Relaxed structures from a DFT study of AlCl3 adsorbed on TiN(111), with a full layer of F in the places of the next N

They can include metastable forms and reference structures, such as a clean host or a free molecule. Learned potentials proposed many of the starting structures, and made any amorphous part.

A slab (AlCl3F12N36O12Ti48), relaxed in r2SCAN+rVV10 with the first 48 atoms held:
112
Lattice="10.3475 0 0 -5.1737 8.9612 0 0 0 30" pbc="T T F"
O 1.725 0 5
O 6.898 0 5
O -0.862 1.494 5
O 4.311 1.494 5
O 1.725 2.987 5
O 6.898 2.987 5
O -0.862 4.481 5
O 4.311 4.481 5
O -3.449 5.974 5
O 1.725 5.974 5
O -0.862 7.468 5
O 4.311 7.468 5
Ti 3.449 0 5.95
Ti 8.623 0 5.95
Ti 0.862 1.494 5.95
Ti 6.036 1.494 5.95
Ti -1.725 2.987 5.95
Ti 3.449 2.987 5.95
Ti 0.862 4.481 5.95
Ti 6.036 4.481 5.95
Ti -1.725 5.974 5.95
Ti 3.449 5.974 5.95
Ti -4.311 7.468 5.95
Ti 0.862 7.468 5.95
N 0 0 7.17
N 5.174 0 7.17
N 2.587 1.494 7.17
N 7.761 1.494 7.17
N 0 2.987 7.17
N 5.174 2.987 7.17
N -2.587 4.481 7.17
N 2.587 4.481 7.17
N 0 5.974 7.17
N 5.174 5.974 7.17
N -2.587 7.468 7.17
N 2.587 7.468 7.17
Ti 1.725 0 8.389
Ti 6.898 0 8.389
Ti -0.862 1.494 8.389
Ti 4.311 1.494 8.389
Ti 1.725 2.987 8.389
Ti 6.898 2.987 8.389
Ti -0.862 4.481 8.389
Ti 4.311 4.481 8.389
Ti -3.449 5.974 8.389
Ti 1.725 5.974 8.389
Ti -0.862 7.468 8.389
Ti 4.311 7.468 8.389
N 3.445 0.001 9.617
N 8.618 0.005 9.626
N 0.865 1.498 9.636
N 6.044 1.496 9.623
N -1.721 2.983 9.617
N 3.448 2.99 9.625
N 0.866 4.481 9.624
N 6.038 4.485 9.633
N -1.726 5.983 9.623
N 3.453 5.98 9.618
N -4.304 7.466 9.625
N 0.866 7.471 9.633
Ti 5.156 0.017 10.848
Ti -2.563 4.473 10.848
Ti 2.596 4.497 10.847
Ti 5.163 8.942 10.838
Ti 2.603 1.487 10.883
Ti 7.771 1.508 10.884
Ti -0.013 2.999 10.883
Ti 5.168 2.975 10.874
Ti -0.007 5.962 10.875
Ti 5.162 5.985 10.882
Ti -2.579 7.483 10.884
Ti 2.602 7.462 10.882
N 4.311 1.492 12.033
N -0.863 4.479 12.033
N 4.312 7.469 12.041
N 6.925 0.006 12.117
N 9.476 1.503 12.096
N 1.721 2.981 12.118
N 6.902 2.981 12.081
N 4.303 4.484 12.088
N -3.458 6.001 12.117
N 1.732 5.967 12.087
N -0.869 7.468 12.082
N -3.436 8.958 12.097
Ti 3.505 0.036 13.174
Ti 0.834 1.443 13.202
Ti 5.975 1.505 13.178
Ti 3.499 2.956 13.174
Ti -1.723 3.053 13.173
Ti 0.811 4.51 13.175
Ti 6.038 4.456 13.17
Ti -1.686 5.925 13.178
Ti 3.467 6.006 13.169
Ti 0.842 7.456 13.17
Ti 5.968 7.53 13.216
Ti 3.535 8.932 13.216
F 7.761 1.516 14.331
F -2.567 7.479 14.332
F 2.589 1.491 14.396
F -0.003 2.987 14.393
F 2.587 4.479 14.35
F 7.738 4.499 14.437
F 5.177 5.95 14.395
F 2.566 7.459 14.397
F 0.028 8.952 14.434
F 5.186 3.003 14.457
F 0.006 5.993 14.457
F 0.029 0.048 14.779
Al 0.028 0.052 16.718
Cl 8.313 0.043 17.084
Cl 1.052 1.831 17.134
Cl -4.113 7.227 17.084

A slab (AlCl3F12N36O12Ti48), relaxed in r2SCAN+rVV10 with the first 48 atoms held:
112
Lattice="10.3475 0 0 -5.1737 8.9612 0 0 0 30" pbc="T T F"
O 1.725 0 5
O 6.898 0 5
O -0.862 1.494 5
O 4.311 1.494 5
O 1.725 2.987 5
O 6.898 2.987 5
O -0.862 4.481 5
O 4.311 4.481 5
O -3.449 5.974 5
O 1.725 5.974 5
O -0.862 7.468 5
O 4.311 7.468 5
Ti 3.449 0 5.95
Ti 8.623 0 5.95
Ti 0.862 1.494 5.95
Ti 6.036 1.494 5.95
Ti -1.725 2.987 5.95
Ti 3.449 2.987 5.95
Ti 0.862 4.481 5.95
Ti 6.036 4.481 5.95
Ti -1.725 5.974 5.95
Ti 3.449 5.974 5.95
Ti -4.311 7.468 5.95
Ti 0.862 7.468 5.95
N 0 0 7.17
N 5.174 0 7.17
N 2.587 1.494 7.17
N 7.761 1.494 7.17
N 0 2.987 7.17
N 5.174 2.987 7.17
N -2.587 4.481 7.17
N 2.587 4.481 7.17
N 0 5.974 7.17
N 5.174 5.974 7.17
N -2.587 7.468 7.17
N 2.587 7.468 7.17
Ti 1.725 0 8.389
Ti 6.898 0 8.389
Ti -0.862 1.494 8.389
Ti 4.311 1.494 8.389
Ti 1.725 2.987 8.389
Ti 6.898 2.987 8.389
Ti -0.862 4.481 8.389
Ti 4.311 4.481 8.389
Ti -3.449 5.974 8.389
Ti 1.725 5.974 8.389
Ti -0.862 7.468 8.389
Ti 4.311 7.468 8.389
N 3.452 0.005 9.636
N 8.63 0.002 9.624
N 0.865 1.49 9.617
N 6.035 1.497 9.626
N -1.722 2.992 9.633
N 3.453 2.988 9.626
N 0.86 4.488 9.625
N 6.039 4.486 9.617
N -1.718 5.972 9.625
N 3.451 5.979 9.633
N 0.858 7.469 9.617
N 6.031 7.473 9.625
Ti -2.597 7.45 10.84
Ti 0.01 0.016 10.884
Ti 2.573 1.505 10.882
Ti 7.754 1.481 10.875
Ti 0.024 2.977 10.851
Ti 5.185 3.006 10.85
Ti 2.579 4.469 10.875
Ti 7.747 4.49 10.881
Ti 0.008 5.991 10.884
Ti 5.188 5.968 10.88
Ti 2.566 7.484 10.851
Ti 0.017 8.955 10.882
N 1.724 2.982 12.037
N -3.449 5.974 12.036
N 1.72 8.958 12.037
N 1.715 0.01 12.094
N -0.854 1.486 12.085
N 4.309 1.49 12.114
N 6.89 2.995 12.09
N -0.869 4.504 12.114
N 4.323 4.477 12.09
N 1.713 5.978 12.085
N -0.849 7.465 12.094
N 4.335 7.473 12.114
Ti 8.56 0.013 13.178
Ti 6.088 1.468 13.173
Ti 0.871 1.551 13.184
Ti 3.4 3.02 13.174
Ti 8.625 2.96 13.169
Ti 0.904 4.433 13.178
Ti 6.059 4.521 13.181
Ti -1.793 6.032 13.207
Ti 3.424 5.963 13.169
Ti -4.228 7.438 13.207
Ti 0.907 7.505 13.184
Ti -1.753 8.913 13.194
F 0.002 5.964 14.334
F 5.163 8.958 14.334
F 5.158 0.029 14.394
F 2.62 1.495 14.394
F -0.02 3.004 14.434
F 5.175 2.99 14.351
F -2.549 4.459 14.396
F 5.136 5.996 14.396
F 2.611 7.459 14.434
F 7.773 1.51 14.459
F 2.594 4.5 14.459
F -2.571 7.499 14.773
Al -2.578 7.494 16.714
Cl 1.554 0.308 17.103
Cl 6.739 5.707 17.086
Cl -0.521 7.484 17.107

A slab (AlCl3F12N36O12Ti48), relaxed in r2SCAN+rVV10 with the first 48 atoms held:
112
Lattice="10.3475 0 0 -5.1737 8.9612 0 0 0 30" pbc="T T F"
O 1.725 0 5
O 6.898 0 5
O -0.862 1.494 5
O 4.311 1.494 5
O 1.725 2.987 5
O 6.898 2.987 5
O -0.862 4.481 5
O 4.311 4.481 5
O -3.449 5.974 5
O 1.725 5.974 5
O -0.862 7.468 5
O 4.311 7.468 5
Ti 3.449 0 5.95
Ti 8.623 0 5.95
Ti 0.862 1.494 5.95
Ti 6.036 1.494 5.95
Ti -1.725 2.987 5.95
Ti 3.449 2.987 5.95
Ti 0.862 4.481 5.95
Ti 6.036 4.481 5.95
Ti -1.725 5.974 5.95
Ti 3.449 5.974 5.95
Ti -4.311 7.468 5.95
Ti 0.862 7.468 5.95
N 0 0 7.17
N 5.174 0 7.17
N 2.587 1.494 7.17
N 7.761 1.494 7.17
N 0 2.987 7.17
N 5.174 2.987 7.17
N -2.587 4.481 7.17
N 2.587 4.481 7.17
N 0 5.974 7.17
N 5.174 5.974 7.17
N -2.587 7.468 7.17
N 2.587 7.468 7.17
Ti 1.725 0 8.389
Ti 6.898 0 8.389
Ti -0.862 1.494 8.389
Ti 4.311 1.494 8.389
Ti 1.725 2.987 8.389
Ti 6.898 2.987 8.389
Ti -0.862 4.481 8.389
Ti 4.311 4.481 8.389
Ti -3.449 5.974 8.389
Ti 1.725 5.974 8.389
Ti -0.862 7.468 8.389
Ti 4.311 7.468 8.389
N 3.452 0.005 9.635
N 8.63 0.003 9.623
N 0.869 1.485 9.617
N 6.035 1.498 9.625
N -1.722 2.992 9.631
N 3.452 2.988 9.625
N 0.861 4.487 9.623
N 6.043 4.492 9.618
N -1.718 5.972 9.625
N 3.451 5.979 9.631
N 0.852 7.469 9.616
N 6.031 7.472 9.625
Ti 0.027 2.973 10.839
Ti 5.187 3.01 10.838
Ti -2.598 7.451 10.83
Ti 2.562 7.485 10.836
Ti 0.006 0.014 10.887
Ti 2.578 1.506 10.887
Ti 7.756 1.484 10.878
Ti 2.581 4.47 10.878
Ti 7.752 4.489 10.886
Ti 0.008 5.986 10.888
Ti 5.185 5.971 10.884
Ti 0.014 8.96 10.885
N 6.895 0 12.036
N 1.724 2.982 12.039
N 1.72 0.007 12.093
N -0.855 1.487 12.078
N 4.307 1.486 12.116
N 6.891 2.996 12.085
N -0.869 4.501 12.112
N 4.319 4.478 12.083
N -3.446 5.979 12.052
N 1.714 5.976 12.074
N -0.852 7.467 12.092
N 4.334 7.473 12.11
Ti 8.565 0.006 13.17
Ti 6.082 1.476 13.166
Ti 0.862 1.552 13.177
Ti 3.411 3.015 13.168
Ti 8.633 2.959 13.167
Ti 0.897 4.433 13.175
Ti 6.046 4.506 13.175
Ti 3.417 5.969 13.162
Ti -1.79 6.052 13.238
Ti -4.21 7.446 13.239
Ti 0.917 7.498 13.172
Ti -1.763 8.887 13.232
F 0.049 5.975 14.331
F 5.199 0.025 14.403
F 10.317 0.025 14.353
F 2.598 1.522 14.405
F 7.772 1.503 14.449
F -0.016 3 14.435
F 5.171 2.984 14.362
F 7.771 4.43 14.389
F 2.594 4.497 14.448
F 5.112 5.974 14.388
F 2.612 7.463 14.437
Cl -2.589 7.451 15.158
F -1.064 5.143 16.721
Cl 6.156 5.094 17.302
Al -2.324 6.017 17.311
Cl -1.914 7.576 18.617

A slab (F12N36O12Ti48), relaxed in r2SCAN+rVV10 with the first 48 atoms held:
108
Lattice="10.3475 0 0 -5.1737 8.9612 0 0 0 26" pbc="T T F"
O 1.725 0 5
O 6.898 0 5
O -0.862 1.494 5
O 4.311 1.494 5
O 1.725 2.987 5
O 6.898 2.987 5
O -0.862 4.481 5
O 4.311 4.481 5
O -3.449 5.974 5
O 1.725 5.974 5
O -0.862 7.468 5
O 4.311 7.468 5
Ti 3.449 0 5.95
Ti 8.623 0 5.95
Ti 0.862 1.494 5.95
Ti 6.036 1.494 5.95
Ti -1.725 2.987 5.95
Ti 3.449 2.987 5.95
Ti 0.862 4.481 5.95
Ti 6.036 4.481 5.95
Ti -1.725 5.974 5.95
Ti 3.449 5.974 5.95
Ti -4.311 7.468 5.95
Ti 0.862 7.468 5.95
N 0 0 7.17
N 5.174 0 7.17
N 2.587 1.494 7.17
N 7.761 1.494 7.17
N 0 2.987 7.17
N 5.174 2.987 7.17
N -2.587 4.481 7.17
N 2.587 4.481 7.17
N 0 5.974 7.17
N 5.174 5.974 7.17
N -2.587 7.468 7.17
N 2.587 7.468 7.17
Ti 1.725 0 8.389
Ti 6.898 0 8.389
Ti -0.862 1.494 8.389
Ti 4.311 1.494 8.389
Ti 1.725 2.987 8.389
Ti 6.898 2.987 8.389
Ti -0.862 4.481 8.389
Ti 4.311 4.481 8.389
Ti -3.449 5.974 8.389
Ti 1.725 5.974 8.389
Ti -0.862 7.468 8.389
Ti 4.311 7.468 8.389
N 3.455 0.001 9.625
N 8.625 0.005 9.635
N 0.86 1.499 9.625
N 6.036 1.494 9.617
N -1.719 2.988 9.625
N 3.452 2.992 9.635
N 0.863 4.481 9.617
N 6.034 4.486 9.625
N -1.722 5.979 9.635
N 3.455 5.975 9.625
N -4.311 7.468 9.617
N 0.86 7.473 9.625
Ti 5.183 0.015 10.873
Ti 2.579 1.481 10.868
Ti 7.747 1.507 10.872
Ti 0.009 3.002 10.873
Ti 5.192 2.982 10.872
Ti 2.573 4.494 10.872
Ti 7.753 4.468 10.868
Ti 0.018 5.969 10.872
Ti 5.183 5.989 10.873
Ti -2.601 7.481 10.872
Ti 2.579 7.455 10.868
Ti -5.155 8.956 10.872
N 6.897 2.985 12.033
N 1.723 5.972 12.033
N -3.451 8.959 12.033
N 6.887 0.006 12.093
N -0.857 1.503 12.114
N 4.322 1.487 12.095
N 1.714 2.993 12.094
N -0.852 4.474 12.095
N 4.317 4.49 12.114
N 6.887 5.98 12.094
N -0.856 7.477 12.114
N 4.323 7.462 12.094
Ti 3.388 0.025 13.18
Ti 0.915 1.454 13.18
Ti 6.065 1.541 13.177
Ti 3.436 2.966 13.172
Ti 8.561 3.013 13.18
Ti 6.089 4.44 13.18
Ti 0.891 4.528 13.177
Ti -1.738 5.953 13.172
Ti 3.387 6 13.18
Ti 0.916 7.427 13.18
Ti -4.282 7.515 13.177
Ti 3.436 8.939 13.172
F 5.177 0.005 14.355
F 10.33 0.011 14.432
F 7.779 1.484 14.433
F 0.003 2.992 14.355
F 5.157 2.998 14.433
F 2.606 4.472 14.434
F -0.017 5.985 14.432
F 5.177 5.979 14.355
F -2.568 7.459 14.434
F 2.599 1.513 14.48
F -2.575 4.501 14.48
F 2.6 7.487 14.481

A slab (AlCl3F12N36O12Ti48), relaxed in rev-vdW-DF2 with the first 48 atoms held:
112
Lattice="10.362 0 0 -5.181 8.9737 0 0 0 30.042" pbc="T T F"
O 1.727 0 5.007
O 6.908 0 5.007
O -0.863 1.496 5.007
O 4.317 1.496 5.007
O 1.727 2.991 5.007
O 6.908 2.991 5.007
O -0.863 4.487 5.007
O 4.317 4.487 5.007
O -3.454 5.982 5.007
O 1.727 5.982 5.007
O -0.863 7.479 5.007
O 4.317 7.479 5.007
Ti 3.454 0 5.958
Ti 8.635 0 5.958
Ti 0.863 1.496 5.958
Ti 6.045 1.496 5.958
Ti -1.727 2.991 5.958
Ti 3.454 2.991 5.958
Ti 0.863 4.487 5.958
Ti 6.045 4.487 5.958
Ti -1.727 5.982 5.958
Ti 3.454 5.982 5.958
Ti -4.317 7.479 5.958
Ti 0.863 7.479 5.958
N 0 0 7.18
N 5.181 0 7.18
N 2.591 1.496 7.18
N 7.772 1.496 7.18
N 0 2.991 7.18
N 5.181 2.991 7.18
N -2.591 4.487 7.18
N 2.591 4.487 7.18
N 0 5.982 7.18
N 5.181 5.982 7.18
N -2.591 7.479 7.18
N 2.591 7.479 7.18
Ti 1.727 0 8.401
Ti 6.908 0 8.401
Ti -0.863 1.496 8.401
Ti 4.317 1.496 8.401
Ti 1.727 2.991 8.401
Ti 6.908 2.991 8.401
Ti -0.863 4.487 8.401
Ti 4.317 4.487 8.401
Ti -3.454 5.982 8.401
Ti 1.727 5.982 8.401
Ti -0.863 7.479 8.401
Ti 4.317 7.479 8.401
N 3.462 0.002 9.638
N 8.637 0.004 9.649
N 0.862 1.498 9.638
N 6.046 1.495 9.632
N -1.724 2.991 9.638
N 3.455 2.997 9.646
N 0.865 4.489 9.633
N 6.042 4.495 9.638
N -1.723 5.986 9.645
N 3.459 5.983 9.641
N -4.319 7.479 9.632
N 0.861 7.483 9.64
Ti 5.192 0.013 10.894
Ti 2.584 1.485 10.881
Ti 7.758 1.504 10.891
Ti 0.007 3.003 10.871
Ti 5.197 2.987 10.87
Ti 2.578 4.499 10.892
Ti 7.766 4.476 10.881
Ti 0.016 5.978 10.891
Ti 5.187 5.998 10.893
Ti -2.602 7.49 10.87
Ti 2.583 7.466 10.868
Ti -5.167 8.966 10.892
N 1.727 -0.001 12.056
N 6.901 0.005 12.114
N 4.321 1.49 12.098
N 9.495 1.49 12.129
N 1.721 2.994 12.1
N 6.907 2.991 12.056
N -0.858 4.483 12.1
N 4.311 4.509 12.129
N 1.728 5.985 12.069
N 6.902 5.983 12.098
N -0.842 7.483 12.129
N 4.325 7.475 12.114
Ti 3.402 0.015 13.195
Ti 0.909 1.47 13.192
Ti 6.053 1.546 13.19
Ti 3.45 2.969 13.19
Ti 8.59 3.017 13.193
Ti 6.083 4.45 13.195
Ti 0.878 4.513 13.188
Ti -1.745 5.968 13.19
Ti 3.405 6.016 13.22
Ti -4.278 7.51 13.19
Ti 0.917 7.451 13.221
Ti 3.437 8.946 13.211
F 0.007 0.001 14.43
F 5.18 0.022 14.376
F 7.769 1.502 14.432
F -0.001 2.99 14.391
F 2.59 4.465 14.432
F -0.019 5.971 14.433
F 5.202 5.992 14.377
F 2.599 1.508 14.486
F 5.165 3.005 14.458
F -2.584 4.501 14.486
F -2.571 7.471 14.458
F 2.609 7.51 14.768
Al 2.612 7.518 16.774
Cl 3.644 5.72 17.139
Cl 0.54 7.522 17.138
Cl 8.83 0.33 17.175

A slab (AlCl3F12N36O12Ti48), relaxed in vdW-DF2 with the first 48 atoms held:
112
Lattice="10.6041 0 0 -5.3021 9.1834 0 0 0 30.744" pbc="T T F"
O 1.768 0 5.124
O 7.069 0 5.124
O -0.883 1.531 5.124
O 4.418 1.531 5.124
O 1.768 3.061 5.124
O 7.069 3.061 5.124
O -0.883 4.592 5.124
O 4.418 4.592 5.124
O -3.535 6.122 5.124
O 1.768 6.122 5.124
O -0.883 7.653 5.124
O 4.418 7.653 5.124
Ti 3.534 0 6.098
Ti 8.837 0 6.098
Ti 0.883 1.531 6.098
Ti 6.186 1.531 6.098
Ti -1.768 3.061 6.098
Ti 3.534 3.061 6.098
Ti 0.883 4.592 6.098
Ti 6.186 4.592 6.098
Ti -1.768 6.122 6.098
Ti 3.534 6.122 6.098
Ti -4.418 7.653 6.098
Ti 0.883 7.653 6.098
N 0 0 7.348
N 5.302 0 7.348
N 2.651 1.531 7.348
N 7.953 1.531 7.348
N 0 3.061 7.348
N 5.302 3.061 7.348
N -2.651 4.592 7.348
N 2.651 4.592 7.348
N 0 6.122 7.348
N 5.302 6.122 7.348
N -2.651 7.653 7.348
N 2.651 7.653 7.348
Ti 1.768 0 8.597
Ti 7.069 0 8.597
Ti -0.883 1.531 8.597
Ti 4.418 1.531 8.597
Ti 1.768 3.061 8.597
Ti 7.069 3.061 8.597
Ti -0.883 4.592 8.597
Ti 4.418 4.592 8.597
Ti -3.535 6.122 8.597
Ti 1.768 6.122 8.597
Ti -0.883 7.653 8.597
Ti 4.418 7.653 8.597
N 3.54 0.004 9.861
N 8.839 0.004 9.868
N 0.885 1.53 9.861
N 6.191 1.524 9.855
N -1.768 3.062 9.861
N 3.535 3.065 9.865
N 0.889 4.601 9.856
N 6.186 4.598 9.861
N -1.765 6.125 9.865
N 3.541 6.119 9.862
N 0.877 7.656 9.862
N 6.177 7.654 9.855
Ti 0.008 3.076 11.085
Ti 5.321 3.052 11.083
Ti 2.643 7.639 11.071
Ti -2.669 7.664 11.083
Ti 5.308 0.011 11.161
Ti 2.646 1.526 11.155
Ti 7.945 1.54 11.159
Ti 2.644 4.596 11.158
Ti 7.952 4.585 11.155
Ti 0.007 6.119 11.158
Ti 5.308 6.132 11.161
Ti -5.29 9.181 11.158
N 1.767 0 12.358
N 7.063 0.01 12.389
N 4.417 1.528 12.377
N 9.711 1.514 12.411
N 1.765 3.062 12.382
N 7.069 3.061 12.358
N -0.882 4.59 12.382
N 4.405 4.618 12.41
N 1.768 6.122 12.365
N 7.068 6.12 12.378
N -0.854 7.654 12.41
N 4.43 7.653 12.389
Ti 0.9 1.534 13.493
Ti 6.165 1.591 13.498
Ti 3.56 3.047 13.496
Ti -1.773 3.078 13.493
Ti 6.194 4.549 13.501
Ti 0.877 4.58 13.489
Ti -1.792 6.136 13.497
Ti 3.475 6.207 13.547
Ti 0.986 7.644 13.547
Ti -4.355 7.666 13.499
Ti 3.489 9.104 13.539
Ti -1.808 9.168 13.5
F 5.303 0.019 14.696
F 7.943 1.534 14.721
F -0.003 3.057 14.743
F 2.645 4.583 14.722
F -0.005 6.112 14.722
F 5.318 6.134 14.696
F -5.294 9.177 14.722
F 2.657 1.536 14.767
F 5.288 3.078 14.796
F -2.649 4.6 14.769
F -2.63 7.649 14.796
F 2.664 7.675 15.145
Al 2.662 7.672 17.167
Cl 9.01 0.295 17.54
Cl 3.707 5.859 17.519
Cl 0.57 7.673 17.519

A slab (F12N36O12Ti48), relaxed in rev-vdW-DF2 with the first 48 atoms held:
108
Lattice="10.362 0 0 -5.181 8.9737 0 0 0 30.042" pbc="T T F"
O 1.727 0 5.007
O 6.908 0 5.007
O -0.863 1.496 5.007
O 4.317 1.496 5.007
O 1.727 2.991 5.007
O 6.908 2.991 5.007
O -0.863 4.487 5.007
O 4.317 4.487 5.007
O -3.454 5.982 5.007
O 1.727 5.982 5.007
O -0.863 7.479 5.007
O 4.317 7.479 5.007
Ti 3.454 0 5.958
Ti 8.635 0 5.958
Ti 0.863 1.496 5.958
Ti 6.045 1.496 5.958
Ti -1.727 2.991 5.958
Ti 3.454 2.991 5.958
Ti 0.863 4.487 5.958
Ti 6.045 4.487 5.958
Ti -1.727 5.982 5.958
Ti 3.454 5.982 5.958
Ti -4.317 7.479 5.958
Ti 0.863 7.479 5.958
N 0 0 7.18
N 5.181 0 7.18
N 2.591 1.496 7.18
N 7.772 1.496 7.18
N 0 2.991 7.18
N 5.181 2.991 7.18
N -2.591 4.487 7.18
N 2.591 4.487 7.18
N 0 5.982 7.18
N 5.181 5.982 7.18
N -2.591 7.479 7.18
N 2.591 7.479 7.18
Ti 1.727 0 8.401
Ti 6.908 0 8.401
Ti -0.863 1.496 8.401
Ti 4.317 1.496 8.401
Ti 1.727 2.991 8.401
Ti 6.908 2.991 8.401
Ti -0.863 4.487 8.401
Ti 4.317 4.487 8.401
Ti -3.454 5.982 8.401
Ti 1.727 5.982 8.401
Ti -0.863 7.479 8.401
Ti 4.317 7.479 8.401
N 3.459 0.002 9.639
N 8.637 0.004 9.647
N 0.862 1.501 9.639
N 6.045 1.497 9.633
N -1.722 2.993 9.639
N 3.456 2.996 9.647
N 0.864 4.488 9.633
N 6.043 4.492 9.639
N -1.724 5.987 9.647
N 3.459 5.984 9.639
N -4.317 7.479 9.633
N 0.862 7.484 9.639
Ti 5.188 0.013 10.887
Ti 2.585 1.487 10.881
Ti 7.761 1.507 10.885
Ti 0.007 3.003 10.887
Ti 5.196 2.988 10.885
Ti 2.58 4.498 10.885
Ti 7.766 4.478 10.881
Ti 0.015 5.98 10.885
Ti 5.188 5.995 10.887
Ti -2.601 7.489 10.885
Ti 2.585 7.47 10.881
Ti -5.166 8.971 10.885
N 1.727 0 12.06
N 6.901 0.006 12.108
N -0.858 1.504 12.126
N 4.326 1.493 12.108
N 1.72 2.997 12.108
N 6.908 2.991 12.061
N -0.855 4.484 12.108
N 4.323 4.496 12.125
N 1.727 5.983 12.061
N 6.901 5.988 12.108
N -0.858 7.487 12.125
N 4.326 7.475 12.108
Ti 3.407 0.021 13.196
Ti 0.906 1.465 13.196
Ti 6.067 1.534 13.194
Ti 3.445 2.976 13.191
Ti 8.588 3.012 13.196
Ti 0.886 4.525 13.194
Ti 6.086 4.457 13.196
Ti -1.736 5.968 13.191
Ti 3.407 6.003 13.196
Ti 0.905 7.448 13.196
Ti -4.295 7.516 13.194
Ti 3.444 8.959 13.191
F 5.184 0.006 14.403
F 0.003 2.997 14.403
F 5.184 5.988 14.403
F 10.351 0.011 14.464
F 2.6 1.511 14.5
F 7.786 1.492 14.465
F 5.17 3.002 14.464
F -2.581 4.502 14.5
F 2.606 4.483 14.465
F -0.011 5.994 14.464
F -2.575 7.475 14.465
F 2.599 7.494 14.5

A slab (F12N36O12Ti48), relaxed in vdW-DF2 with the first 48 atoms held:
108
Lattice="10.6041 0 0 -5.3021 9.1834 0 0 0 30.744" pbc="T T F"
O 1.768 0 5.124
O 7.069 0 5.124
O -0.883 1.531 5.124
O 4.418 1.531 5.124
O 1.768 3.061 5.124
O 7.069 3.061 5.124
O -0.883 4.592 5.124
O 4.418 4.592 5.124
O -3.535 6.122 5.124
O 1.768 6.122 5.124
O -0.883 7.653 5.124
O 4.418 7.653 5.124
Ti 3.534 0 6.098
Ti 8.837 0 6.098
Ti 0.883 1.531 6.098
Ti 6.186 1.531 6.098
Ti -1.768 3.061 6.098
Ti 3.534 3.061 6.098
Ti 0.883 4.592 6.098
Ti 6.186 4.592 6.098
Ti -1.768 6.122 6.098
Ti 3.534 6.122 6.098
Ti -4.418 7.653 6.098
Ti 0.883 7.653 6.098
N 0 0 7.348
N 5.302 0 7.348
N 2.651 1.531 7.348
N 7.953 1.531 7.348
N 0 3.061 7.348
N 5.302 3.061 7.348
N -2.651 4.592 7.348
N 2.651 4.592 7.348
N 0 6.122 7.348
N 5.302 6.122 7.348
N -2.651 7.653 7.348
N 2.651 7.653 7.348
Ti 1.768 0 8.597
Ti 7.069 0 8.597
Ti -0.883 1.531 8.597
Ti 4.418 1.531 8.597
Ti 1.768 3.061 8.597
Ti 7.069 3.061 8.597
Ti -0.883 4.592 8.597
Ti 4.418 4.592 8.597
Ti -3.535 6.122 8.597
Ti 1.768 6.122 8.597
Ti -0.883 7.653 8.597
Ti 4.418 7.653 8.597
N 3.539 0.001 9.861
N 8.839 0.003 9.867
N 0.882 1.535 9.861
N 6.186 1.532 9.855
N -1.763 3.062 9.861
N 3.536 3.064 9.867
N 0.884 4.593 9.855
N 6.184 4.596 9.861
N -1.766 6.126 9.867
N 3.539 6.123 9.861
N -4.418 7.654 9.855
N 0.882 7.657 9.861
Ti 5.308 0.011 11.138
Ti 2.646 1.523 11.133
Ti 7.943 1.539 11.137
Ti 0.006 3.072 11.139
Ti 5.315 3.057 11.137
Ti 2.641 4.601 11.137
Ti 7.948 4.584 11.134
Ti 0.013 6.118 11.137
Ti 5.308 6.133 11.139
Ti 2.646 7.645 11.134
Ti -2.661 7.661 11.137
Ti -5.289 9.179 11.137
N 7.064 0.004 12.389
N -0.881 1.535 12.407
N 4.424 1.528 12.389
N 1.762 3.065 12.389
N 7.068 3.059 12.359
N -0.877 4.589 12.389
N 4.421 4.597 12.407
N 1.766 6.121 12.359
N 7.063 6.126 12.389
N 4.425 7.65 12.389
N -0.881 7.658 12.407
N -3.536 9.182 12.359
Ti 3.499 0.018 13.499
Ti 0.918 1.509 13.499
Ti 6.201 1.556 13.498
Ti 3.524 3.044 13.496
Ti 8.801 3.079 13.499
Ti 0.899 4.617 13.498
Ti 6.22 4.57 13.499
Ti -1.778 6.106 13.496
Ti 3.499 6.14 13.499
Ti 0.917 7.632 13.499
Ti -4.403 7.678 13.498
Ti 3.524 9.167 13.496
F 5.303 0.003 14.725
F 0.002 3.064 14.726
F 5.304 6.125 14.726
F 10.596 0.007 14.768
F 2.657 1.54 14.804
F 7.963 1.527 14.769
F 5.294 3.068 14.768
F -2.645 4.601 14.804
F 2.661 4.588 14.77
F -0.008 6.13 14.768
F -2.641 7.65 14.77
F 2.656 7.662 14.804
